Relaxed structures from a DFT study of the N vacancy at the threading screw (c-type) dislocation in GaN (P63mc)

They can include metastable forms and reference structures, such as a clean host or a free molecule. Learned potentials proposed many of the starting structures, and made any amorphous part.

The defect in the dipole's cell (Ga336N335, charge -1), relaxed in r2SCAN:
671
Lattice="17.5781 -19.2567 2.5678 20.6375 19.2567 -2.5087 0 0 10.3674" pbc="T T T"
N 15.413 13.24 -1.378
N 16.984 10.509 -1.336
N 23.313 10.569 -1.303
N 24.891 13.337 -1.283
N 20.142 10.55 -1.239
N 18.545 13.31 -1.167
N 21.716 13.329 -1.145
N 23.283 16.098 -0.971
Ga 13.759 8.675 -0.924
Ga 26.526 8.736 -0.892
N 20.106 16.087 -0.911
Ga 15.361 11.415 -0.793
Ga 15.356 5.936 -0.67
Ga 24.933 5.989 -0.702
Ga 16.953 8.685 -0.687
Ga 23.333 8.731 -0.675
Ga 24.923 11.483 -0.729
Ga 20.142 8.714 -0.604
Ga 18.536 11.457 -0.609
Ga 21.728 11.474 -0.591
Ga 18.557 5.952 -0.526
Ga 21.749 5.97 -0.536
Ga 16.926 14.202 -0.545
Ga 23.313 14.226 -0.495
Ga 20.117 14.215 -0.436
Ga 16.97 3.204 -0.348
Ga 20.168 3.214 -0.313
N 4.242 3.235 -0.236
Ga 18.501 16.957 -0.191
Ga 21.69 16.966 -0.196
Ga 12.203 0.46 0.012
Ga 15.398 0.464 -0.026
Ga 18.591 0.464 -0.028
N 7.491 3.221 0.062
N 32.83 3.268 0.08
N 9.261 0.386 0.234
Ga 2.623 2.286 0.255
Ga 5.822 2.282 0.364
Ga 13.833 -2.281 0.472
Ga 26.621 -2.335 0.523
Ga 34.449 2.281 0.468
N 9.053 5.935 0.497
N 31.241 5.997 0.502
Ga 24.992 -5.045 0.728
N 29.59 3.279 0.667
N 10.623 8.684 0.684
N 29.661 8.753 0.741
N 8.947 -3.138 0.779
Ga 31.279 2.36 0.804
N 10.741 3.203 0.802
N 7.428 -5.915 0.924
Ga 12.247 -5.016 0.907
Ga 10.636 -2.239 0.936
Ga 9.05 2.381 0.872
Ga 7.393 5.024 0.873
Ga 32.885 5.055 0.898
N 28.063 6.004 0.922
N 12.227 5.93 0.962
N 13.799 8.681 1.032
Ga 10.653 -7.76 1.146
N 31.468 -3.321 1.148
Ga 8.988 7.767 1.141
N 26.484 8.753 1.063
Ga 28.136 -5.124 1.155
N 15.394 11.429 1.162
N 24.895 11.509 1.227
N 5.808 -3.157 1.325
Ga 29.759 -2.464 1.343
Ga 29.889 -0.209 1.265
N 26.469 3.254 1.279
Ga 29.709 5.071 1.337
N 15.381 5.91 1.287
N 24.894 5.989 1.251
N 16.97 8.679 1.268
N 23.309 8.737 1.279
N 18.55 11.467 1.345
Ga 29.747 -7.835 1.433
Ga 9.062 -4.976 1.366
N 28.076 0.552 1.36
N 13.808 3.128 1.425
Ga 10.587 5.015 1.384
N 18.561 5.928 1.429
N 21.735 5.952 1.418
N 20.14 8.71 1.35
N 21.72 11.489 1.363
N 16.966 14.229 1.411
Ga 7.477 -7.761 1.501
Ga 12.168 7.775 1.527
Ga 28.115 7.83 1.545
N 20.126 14.242 1.518
N 23.299 14.259 1.46
N 34.516 -3.174 1.576
N 16.984 3.159 1.609
N 20.166 3.176 1.643
N 23.338 3.19 1.556
Ga 13.759 10.524 1.644
Ga 31.356 -5.122 1.692
N 7.162 -0.366 1.672
Ga 26.52 10.582 1.717
Ga 5.871 -5.025 1.792
N 4.159 -0.389 1.823
N 24.985 0.417 1.83
Ga 28.111 2.38 1.768
Ga 26.522 5.101 1.79
Ga 15.353 7.773 1.832
Ga 24.926 7.831 1.836
N 18.525 16.997 1.765
N 21.696 17.004 1.76
Ga 7.391 -2.248 1.896
N 1.021 -0.407 1.886
N 15.424 0.39 1.93
N 18.602 0.413 1.927
N 21.79 0.421 1.91
Ga 13.759 5.02 1.856
Ga 16.95 10.522 1.897
Ga 23.327 10.571 1.927
Ga 15.359 13.253 1.859
Ga 24.92 13.328 1.945
N 32.956 -0.368 1.983
N 36.083 -0.408 1.978
N 12.258 0.287 1.967
Ga 12.235 2.216 2.044
Ga 23.346 5.062 2.046
Ga 18.55 7.786 1.988
Ga 21.741 7.808 1.988
Ga 20.135 10.55 1.991
Ga 16.96 5.035 2.08
Ga 20.157 5.047 2.136
Ga 18.527 13.293 2.063
Ga 21.721 13.309 2.084
Ga 4.239 -2.278 2.203
N 20.22 -2.331 2.219
Ga 32.883 -2.301 2.205
Ga 24.956 2.318 2.192
N 2.617 2.35 2.211
N 18.602 -16.024 2.28
N 17.026 -2.338 2.256
N 23.424 -2.332 2.266
Ga 8.806 0.345 2.314
Ga 15.392 2.284 2.299
Ga 21.769 2.304 2.343
N 5.802 2.378 2.314
Ga 20.104 16.046 2.316
Ga 23.306 16.062 2.257
N 15.392 -16.022 2.361
N 13.844 -2.36 2.424
Ga 18.579 2.295 2.366
N 34.454 2.349 2.43
N 17.003 -13.285 2.527
N 20.21 -13.288 2.522
N 18.622 -5.072 2.463
N 21.821 -5.07 2.495
N 26.665 -2.329 2.483
N 18.611 -10.548 2.61
N 17.017 -7.808 2.626
N 20.218 -7.81 2.601
N 15.426 -5.076 2.575
Ga 23.395 -0.439 2.64
Ga 26.615 -0.404 2.565
Ga 2.595 0.461 2.614
Ga 5.712 0.473 2.597
N 13.802 -13.268 2.686
N 23.423 -13.3 2.693
N 21.817 -10.552 2.678
N 15.41 -10.541 2.696
N 23.419 -7.81 2.73
N 25.023 -5.06 2.683
Ga 13.854 -0.458 2.741
Ga 17.02 -0.454 2.675
Ga 20.202 -0.449 2.656
Ga 37.656 0.452 2.713
Ga 17.005 -16.973 2.846
N 13.819 -7.805 2.798
Ga 34.514 0.437 2.782
N 8.965 2.27 2.829
N 31.287 2.505 2.765
N 7.422 5.053 2.827
N 25.017 -10.567 2.905
N 12.208 -10.519 2.925
N 12.236 -5.083 2.859
Ga 18.63 -3.201 2.949
N 10.682 -2.418 2.896
Ga 31.502 0.614 2.915
N 32.87 5.12 2.855
N 26.606 -7.819 3.012
Ga 21.821 -3.193 2.962
Ga 4.199 3.209 2.991
Ga 18.605 -14.222 3.081
N 10.613 -7.757 3.103
N 28.209 -5.086 3.112
Ga 15.453 -3.206 3.053
Ga 25.027 -3.164 3.098
Ga 10.722 -0.532 3.103
N 9.034 7.755 3.098
Ga 15.418 -14.22 3.162
Ga 21.79 -14.225 3.157
Ga 20.203 -11.468 3.243
Ga 17.037 -5.957 3.192
Ga 20.22 -5.952 3.156
Ga 17.019 -11.467 3.251
Ga 15.437 -8.711 3.345
Ga 18.62 -8.711 3.251
Ga 21.804 -8.71 3.307
Ga 23.406 -5.944 3.27
N 9.009 -4.982 3.327
Ga 7.376 3.175 3.276
Ga 32.92 3.257 3.339
N 10.631 4.963 3.346
N 29.647 5.059 3.296
Ga 13.835 -11.453 3.407
Ga 23.385 -11.476 3.398
N 29.791 -7.823 3.391
Ga 13.859 -5.965 3.381
Ga 12.307 -3.234 3.36
N 29.94 -2.465 3.403
Ga 24.979 -8.723 3.519
N 7.433 -7.74 3.459
N 12.21 7.741 3.485
N 28.072 7.816 3.502
Ga 12.243 -8.69 3.578
Ga 26.566 -5.963 3.574
N 31.414 -5.098 3.648
Ga 28.231 -3.232 3.639
N 13.795 10.517 3.598
Ga 10.655 -11.443 3.698
Ga 10.657 -5.922 3.729
N 28.005 2.286 3.726
N 26.471 5.065 3.745
Ga 8.982 5.917 3.721
Ga 31.299 5.968 3.729
N 26.486 10.579 3.673
N 5.839 -4.972 3.75
N 13.803 4.979 3.814
N 15.384 7.755 3.787
N 24.897 7.818 3.791
N 16.966 10.532 3.85
N 15.371 13.302 3.809
Ga 9.065 -8.678 3.907
Ga 28.154 -8.729 3.854
N 7.423 -2.168 3.855
Ga 29.7 3.211 3.894
N 18.559 7.777 3.941
N 21.728 7.799 3.942
Ga 10.578 8.69 3.911
N 20.134 10.558 3.945
N 23.309 10.574 3.882
N 24.888 13.339 3.901
Ga 29.751 -5.985 4.023
Ga 9.077 -3.157 3.984
Ga 29.852 -0.673 4.046
N 12.246 2.174 3.989
Ga 10.568 3.132 3.995
N 16.976 5.006 4.034
N 23.315 5.043 4.001
Ga 29.706 8.735 3.97
N 18.53 13.323 4.019
N 21.709 13.334 4.039
N 24.891 2.284 4.146
N 20.149 5.025 4.089
Ga 7.474 -5.919 4.152
N 32.958 -2.251 4.164
N 4.243 -2.231 4.16
Ga 12.16 5.924 4.189
Ga 28.119 5.983 4.152
N 23.275 16.101 4.214
N 15.392 2.243 4.253
N 18.57 2.261 4.32
N 21.741 2.272 4.297
Ga 13.755 8.692 4.259
Ga 26.523 8.739 4.292
N 20.089 16.095 4.274
Ga 31.349 -3.295 4.415
Ga 15.342 11.456 4.389
N 26.434 -0.473 4.544
N 5.839 0.532 4.529
Ga 26.523 3.257 4.498
Ga 15.353 5.943 4.513
Ga 24.927 5.996 4.482
Ga 16.945 8.701 4.496
Ga 23.329 8.736 4.509
Ga 24.92 11.485 4.455
Ga 5.887 -3.17 4.55
N 16.986 -0.491 4.63
N 20.169 -0.486 4.61
N 23.327 -0.487 4.593
N 2.631 0.499 4.567
Ga 13.752 3.194 4.647
Ga 21.742 5.978 4.648
Ga 20.137 8.72 4.58
Ga 18.528 11.467 4.576
Ga 21.723 11.478 4.594
Ga 16.909 14.223 4.642
N 13.781 -0.507 4.697
N 34.48 0.479 4.744
N 37.657 0.491 4.67
Ga 18.551 5.96 4.657
Ga 20.108 14.221 4.749
Ga 23.308 14.228 4.689
N 17.008 -16.915 4.803
Ga 34.486 -3.22 4.793
Ga 28.05 0.508 4.772
Ga 16.966 3.208 4.835
Ga 23.344 3.238 4.783
N 18.607 -3.227 4.904
N 21.811 -3.228 4.918
Ga 7.499 -0.403 4.91
N 31.341 0.466 4.859
N 4.242 3.234 4.948
Ga 20.16 3.22 4.87
N 18.605 -14.175 5.036
N 15.398 -3.228 5.01
Ga 18.476 16.963 4.998
Ga 21.679 16.968 4.99
N 15.41 -14.172 5.118
N 21.8 -14.171 5.11
N 17.011 -5.963 5.146
N 20.217 -5.967 5.111
N 25.017 -3.231 5.055
Ga 1.041 -0.461 5.118
Ga 4.246 -0.449 5.057
N 10.463 -0.405 5.086
Ga 21.76 0.475 5.136
Ga 24.911 0.502 5.055
N 17.01 -11.438 5.205
N 20.21 -11.441 5.196
N 18.614 -8.703 5.205
N 23.425 -5.972 5.226
Ga 36.071 -0.478 5.221
Ga 12.201 0.461 5.195
Ga 15.394 0.465 5.158
Ga 18.583 0.467 5.155
N 7.491 3.22 5.246
N 15.41 -8.694 5.3
N 21.818 -8.71 5.261
N 13.8 -5.953 5.338
N 12.169 -3.199 5.324
Ga 32.885 -0.507 5.255
N 32.814 3.217 5.293
N 23.412 -11.457 5.352
N 13.813 -11.421 5.363
Ga 20.208 -2.281 5.447
N 9.26 0.385 5.418
Ga 2.625 2.285 5.439
Ga 18.6 -16.05 5.509
N 12.203 -8.685 5.535
N 25.019 -8.73 5.474
N 26.625 -5.972 5.527
Ga 17.018 -2.283 5.485
Ga 23.399 -2.271 5.491
Ga 5.822 2.282 5.548
Ga 15.424 -16.052 5.586
N 28.275 -3.181 5.595
N 10.613 -11.439 5.654
N 10.591 -5.922 5.689
Ga 18.621 -5.033 5.692
Ga 21.809 -5.032 5.723
Ga 13.831 -2.28 5.656
Ga 26.586 -2.28 5.678
Ga 34.459 2.26 5.651
N 9.053 5.935 5.68
N 31.244 5.98 5.685
Ga 17.016 -13.297 5.757
Ga 20.195 -13.297 5.751
Ga 18.612 -10.542 5.84
N 28.203 -8.743 5.81
Ga 20.212 -7.788 5.831
Ga 15.434 -5.033 5.805
Ga 13.849 -13.273 5.922
Ga 23.377 -13.308 5.919
Ga 15.432 -10.533 5.928
Ga 21.797 -10.546 5.907
N 9.021 -8.682 5.863
Ga 17.026 -7.785 5.857
Ga 24.99 -5.025 5.914
N 29.633 3.2 5.854
N 10.623 8.684 5.867
N 29.662 8.743 5.926
Ga 13.839 -7.78 6.029
Ga 23.398 -7.791 5.959
N 29.795 -5.97 5.975
N 8.946 -3.137 5.963
Ga 31.284 2.163 5.989
N 10.74 3.202 5.986
Ga 24.982 -10.562 6.132
N 7.426 -5.913 6.108
Ga 12.247 -5.014 6.091
Ga 10.635 -2.238 6.12
Ga 9.05 2.379 6.055
Ga 7.393 5.024 6.057
Ga 32.874 5.016 6.085
N 12.226 5.931 6.146
N 28.078 5.974 6.107
Ga 12.244 -10.528 6.153
Ga 26.574 -7.791 6.238
N 13.798 8.682 6.215
N 26.49 8.742 6.248
Ga 10.652 -7.757 6.331
Ga 28.16 -4.991 6.33
N 31.346 -3.147 6.349
Ga 8.988 7.766 6.323
N 15.394 11.434 6.341
N 24.905 5.972 6.438
N 16.97 8.681 6.45
N 24.897 11.505 6.411
N 5.804 -3.156 6.51
N 26.49 3.203 6.461
Ga 29.726 5.024 6.504
N 15.38 5.91 6.47
N 20.141 8.711 6.534
N 23.314 8.731 6.463
N 18.549 11.473 6.53
N 21.721 11.489 6.547
Ga 29.742 -7.794 6.619
Ga 9.061 -4.975 6.55
N 13.807 3.129 6.608
Ga 10.587 5.015 6.567
N 18.561 5.929 6.612
N 21.737 5.951 6.603
N 16.961 14.247 6.598
N 23.299 14.259 6.644
Ga 7.476 -7.759 6.686
N 23.341 3.187 6.742
Ga 12.169 7.775 6.71
Ga 28.121 7.81 6.726
N 20.125 14.246 6.702
N 34.479 -3.152 6.757
Ga 29.712 -2.141 6.832
N 28.103 0.418 6.764
N 16.983 3.159 6.792
N 20.165 3.176 6.827
Ga 13.76 10.526 6.824
Ga 31.31 -5.014 6.873
N 7.157 -0.366 6.856
Ga 28.133 2.333 6.931
Ga 26.522 10.574 6.9
N 21.694 17.006 6.944
Ga 5.869 -5.024 6.976
N 4.15 -0.388 7.008
N 24.938 0.414 7.018
Ga 13.759 5.02 7.04
Ga 26.534 5.069 6.963
Ga 15.354 7.774 7.015
Ga 24.932 7.82 7.019
Ga 15.358 13.257 7.037
N 18.519 17.006 6.951
Ga 7.389 -2.248 7.08
N 0.997 -0.405 7.074
N 15.421 0.391 7.114
N 18.596 0.414 7.111
N 21.774 0.42 7.094
Ga 16.95 10.523 7.078
Ga 23.329 10.568 7.111
Ga 24.921 13.325 7.128
N 32.738 -0.35 7.233
N 36.014 -0.401 7.178
N 12.256 0.286 7.151
Ga 12.235 2.216 7.228
Ga 23.348 5.059 7.232
Ga 18.551 7.786 7.171
Ga 21.742 7.807 7.172
Ga 20.135 10.552 7.175
Ga 18.523 13.3 7.245
Ga 16.96 5.035 7.263
Ga 20.157 5.047 7.32
Ga 21.72 13.31 7.267
Ga 4.233 -2.277 7.388
N 17.023 -2.339 7.44
N 20.213 -2.332 7.403
Ga 32.848 -2.268 7.417
N 29.231 -0.278 7.405
N 2.609 2.349 7.395
Ga 24.953 2.305 7.382
Ga 23.305 16.063 7.44
N 15.394 -16.026 7.543
N 18.604 -16.024 7.465
N 23.411 -2.339 7.451
Ga 8.803 0.343 7.498
Ga 15.391 2.284 7.483
Ga 18.578 2.295 7.55
Ga 21.768 2.302 7.526
N 5.798 2.376 7.497
Ga 20.1 16.052 7.5
N 18.618 -5.074 7.647
N 13.842 -2.361 7.608
N 26.624 -2.386 7.638
N 34.428 2.338 7.605
N 17.001 -13.288 7.712
N 20.209 -13.289 7.706
N 21.814 -5.075 7.678
Ga 26.532 -0.479 7.725
N 18.609 -10.55 7.794
N 17.015 -7.811 7.81
N 20.215 -7.813 7.785
N 15.424 -5.078 7.759
Ga 20.193 -0.451 7.841
Ga 23.372 -0.447 7.828
Ga 2.58 0.46 7.798
Ga 5.706 0.472 7.781
N 13.795 -13.282 7.877
N 23.422 -13.301 7.876
N 21.815 -10.555 7.862
N 15.407 -10.546 7.882
N 23.414 -7.817 7.913
N 25.008 -5.076 7.87
Ga 13.853 -0.459 7.925
Ga 17.016 -0.455 7.859
Ga 37.614 0.452 7.898
Ga 17.008 -16.976 8.031
N 13.817 -7.808 7.982
N 12.235 -5.085 8.043
Ga 34.379 0.434 7.96
N 8.964 2.268 8.012
N 31.199 2.298 7.973
N 7.419 5.05 8.01
N 32.835 5.055 8.038
N 25.016 -10.57 8.087
N 12.206 -10.526 8.109
Ga 18.625 -3.203 8.133
Ga 21.813 -3.198 8.145
N 10.681 -2.419 8.08
N 26.602 -7.827 8.191
Ga 15.451 -3.208 8.237
Ga 30.939 0.38 8.225
Ga 4.194 3.206 8.174
Ga 15.416 -14.227 8.349
Ga 18.604 -14.223 8.266
Ga 21.79 -14.226 8.34
N 10.612 -7.761 8.288
Ga 20.215 -5.955 8.34
N 28.2 -5.094 8.279
Ga 25.015 -3.185 8.288
Ga 10.72 -0.533 8.286
N 9.031 7.746 8.281
Ga 17.017 -11.47 8.435
Ga 20.202 -11.469 8.427
Ga 18.617 -8.713 8.435
Ga 17.034 -5.959 8.376
Ga 15.434 -8.715 8.53
Ga 21.8 -8.714 8.491
Ga 23.397 -5.954 8.455
N 9.009 -4.984 8.511
Ga 12.306 -3.235 8.544
Ga 7.373 3.172 8.459
Ga 32.842 3.159 8.483
N 10.63 4.959 8.529
N 29.648 5.045 8.465
Ga 13.83 -11.464 8.594
Ga 23.384 -11.478 8.58
N 29.79 -7.819 8.574
N 7.434 -7.744 8.643
Ga 13.858 -5.967 8.565
Ga 24.977 -8.727 8.699
Ga 26.567 -5.97 8.744
N 29.921 -2.416 8.698
N 12.211 7.731 8.668
N 28.075 7.809 8.683
Ga 12.242 -8.695 8.762
N 31.419 -5.09 8.816
Ga 28.268 -3.244 8.843
N 13.806 10.493 8.781
Ga 10.655 -11.457 8.881
Ga 10.656 -5.925 8.913
N 5.839 -4.974 8.934
N 28.034 2.276 8.897
N 26.483 5.048 8.921
Ga 8.98 5.911 8.905
Ga 31.296 5.957 8.911
N 26.489 10.575 8.856
Ga 28.154 -8.728 9.035
N 7.423 -2.169 9.039
N 13.805 4.974 8.998
N 15.389 7.745 8.97
N 24.903 7.81 8.973
Ga 9.065 -8.684 9.09
Ga 29.711 3.216 9.076
N 18.567 7.766 9.124
N 21.734 7.792 9.125
Ga 10.576 8.674 9.095
Ga 29.753 -5.976 9.195
Ga 9.077 -3.159 9.168
N 12.247 2.172 9.173
Ga 10.568 3.129 9.179
N 16.98 5.001 9.218
N 23.324 5.031 9.186
Ga 29.707 8.732 9.152
Ga 7.475 -5.922 9.335
N 4.242 -2.231 9.343
N 24.917 2.261 9.338
N 20.156 5.018 9.273
Ga 28.124 5.98 9.334
N 32.957 -2.204 9.375
N 15.395 2.241 9.437
Ga 12.161 5.917 9.373
N 18.576 2.258 9.504
N 21.752 2.265 9.48
Ga 31.349 -3.269 9.57
Ga 5.886 -3.171 9.733
N 26.496 -0.55 9.678
N 5.838 0.531 9.713
Ga 26.524 3.264 9.699
N 16.991 -0.492 9.814
N 20.183 -0.487 9.796
N 23.361 -0.493 9.785
N 2.625 0.499 9.751
Ga 27.977 0.586 9.826
Ga 13.754 3.191 9.831
N 13.784 -0.507 9.881
N 34.427 0.511 9.912
N 37.638 0.494 9.852
N 16.992 -16.917 9.987
Ga 34.477 -3.201 9.988
Ga 23.357 3.224 9.969
N 18.609 -3.228 10.089
N 21.816 -3.231 10.103
Ga 7.499 -0.403 10.093
N 18.599 -14.178 10.22
N 15.4 -3.229 10.194
Ga 4.242 -0.448 10.24
Ga 24.964 0.47 10.241
N 31.108 0.575 10.222
N 15.399 -14.185 10.304
N 21.795 -14.175 10.293
N 17.01 -5.966 10.33
N 20.216 -5.969 10.295
N 25.03 -3.243 10.255
Ga 1.029 -0.458 10.297
N 10.464 -0.404 10.269
Ga 21.78 0.47 10.321
N 17.005 -11.444 10.389
N 20.206 -11.444 10.38
N 18.611 -8.706 10.388
N 21.814 -8.714 10.445
N 23.419 -5.98 10.412
Ga 36.034 -0.461 10.386
Ga 32.796 -0.426 10.394
N 23.405 -11.465 10.534
N 13.802 -11.445 10.548
N 15.406 -8.703 10.484
N 13.8 -5.956 10.522
N 12.171 -3.199 10.508
Ga 20.213 -2.284 10.631
Ga 18.589 -16.054 10.692
N 25.006 -8.752 10.655
N 12.202 -8.691 10.718
N 26.599 -6.034 10.703
Ga 17.02 -2.284 10.669
Ga 23.409 -2.281 10.677
Ga 15.398 -16.066 10.77
N 10.613 -11.449 10.837
N 28.218 -3.376 10.78
Ga 17.006 -13.304 10.94
Ga 20.19 -13.3 10.935
N 10.592 -5.924 10.872
Ga 18.62 -5.035 10.876
Ga 21.808 -5.035 10.908
Ga 18.608 -10.546 11.024
N 28.199 -8.764 10.993
N 9.022 -8.685 11.046
Ga 17.023 -7.79 11.04
Ga 20.209 -7.79 11.015
Ga 15.433 -5.034 10.989
Ga 13.822 -13.309 11.097
Ga 23.373 -13.313 11.103
Ga 15.424 -10.546 11.11
Ga 21.793 -10.55 11.091
Ga 23.394 -7.798 11.142
Ga 13.837 -7.784 11.213
N 29.808 -6.023 11.157
Ga 24.976 -10.576 11.316
Ga 12.242 -10.535 11.336
Ga 26.559 -7.831 11.423
